Relaxed point defects in Mo4B5Be3 (P63/mmc)

Each is one defect in a periodic cell, named by the atoms that it adds and removes. Nearby atoms may have rearranged, and its site needn't be the most stable one. Unless it was free, the lattice is the bulk crystal's, which may come from another functional.

One interstitial H atom (B30Be18HMo24), relaxed in LDA with the lattice free:
73
Lattice="-3.1619 5.4792 6.1323 -3.1608 -5.4774 6.1312 0.0034 0.0017 18.3971" pbc="T T T"
Be -1.563 -0.897 4.585
B -1.627 0.951 4.578
B -1.634 -0.938 7.53
B -3.155 -3.592 7.646
B -3.168 -1.825 7.626
Be -1.561 0.921 7.642
B -3.161 1.838 7.647
Be -3.156 3.678 7.648
H -1.54 -0.885 9.139
Mo -3.19 0.035 9.182
Be -3.156 -3.664 10.716
B -3.168 -1.825 10.741
Be -4.755 -0.897 10.715
Be -1.559 -0.895 10.74
B -4.691 0.95 10.71
B -1.626 0.97 10.749
B -3.158 1.84 10.717
B -3.156 3.605 10.711
Mo -4.736 -2.731 12.245
Mo -1.577 -2.731 12.243
Mo -3.159 0.01 12.244
Mo -4.734 2.734 12.247
B -3.151 -3.583 13.782
B -3.154 -1.816 13.781
B -4.685 -0.938 13.783
B -1.624 -0.932 13.779
Be -4.75 0.904 13.775
Be -1.559 0.915 13.779
B -3.155 1.831 13.782
Be -3.15 3.676 13.776
Mo -4.734 -2.726 15.314
Mo -1.572 -2.726 15.312
Mo -6.318 0.008 15.315
Mo -3.151 0.007 15.312
Mo -4.73 2.707 15.316
B -3.153 -1.812 16.845
Be -4.749 -0.895 16.846
Be -1.557 -0.896 16.845
B -4.682 0.948 16.846
B -1.621 0.949 16.846
B -3.149 1.83 16.85
Be -3.153 -3.65 16.853
B -3.139 3.593 16.882
Mo -4.739 -2.727 18.38
Mo -6.315 0.011 18.383
Mo -3.151 0.008 18.378
B -3.157 -3.579 19.914
B -3.152 -1.814 19.912
B -4.68 -0.927 19.912
B -1.621 -0.932 19.913
Be -4.738 0.922 19.901
Be -1.557 0.912 19.914
B -3.148 1.838 19.914
Be -3.155 3.679 19.912
Mo -3.153 -5.468 21.442
Mo -4.73 -2.727 21.446
Mo -6.268 0.039 21.448
Mo -3.15 0.011 21.446
Be -3.153 -3.659 22.976
B -3.152 -1.818 22.971
Be -4.742 -0.895 22.983
B -4.684 0.957 22.97
B -3.153 1.84 22.976
B -3.155 3.604 22.977
Mo -3.154 -5.466 24.511
Mo -4.734 -2.731 24.512
Mo -6.314 0.01 24.506
Mo -3.163 0.021 24.511
Mo -4.733 2.752 24.512
B -4.688 -0.929 26.044
Be -4.757 0.921 26.037
Mo -4.731 -2.73 27.576
Mo -4.733 2.752 27.578
